Relaxed structures from a DFT study of gaseous Pd(O2CH)2; name: bis(formato)palladium

They can include metastable forms and fragments. An ion may have rearranged or come apart. Learned potentials proposed many of the starting structures.

The neutral form of Pd(O2CH)2 (2 C, 2 H, 4 O and 1 Pd atoms, singlet), relaxed in ωB97X-D3(BJ):
9
pbc="F F F"
Pd 0 0.001 0
O 0.62 1.26 -1.486
C 1.817 1.026 -1.153
O 2.022 0.233 -0.189
H 2.652 1.496 -1.684
O -0.62 -1.258 1.488
C -1.817 -1.026 1.153
O -2.023 -0.233 0.189
H -2.652 -1.499 1.682

The cation of Pd(O2CH)2 (2 C, 2 H, 4 O and 1 Pd atoms, charge +1, doublet), relaxed in ωB97X-D3(BJ):
9
pbc="F F F"
Pd -0.001 -0.001 0
O 0.711 0.027 -1.876
C 1.544 -0.892 -1.592
O 1.483 -1.296 -0.387
H 2.25 -1.299 -2.319
O -0.712 -0.027 1.876
C -1.543 0.892 1.592
O -1.483 1.295 0.387
H -2.248 1.301 2.32

The anion of Pd(O2CH)2 (2 C, 2 H, 4 O and 1 Pd atoms, charge -1, doublet), relaxed in ωB97X-D3(BJ):
9
pbc="F F F"
Pd -0.001 0 -0.001
O 0.842 1.382 -1.662
C 1.999 1.118 -1.258
O 2.267 0.359 -0.297
H 2.851 1.591 -1.792
O -0.841 -1.381 1.66
C -1.999 -1.118 1.259
O -2.269 -0.36 0.297
H -2.849 -1.592 1.794
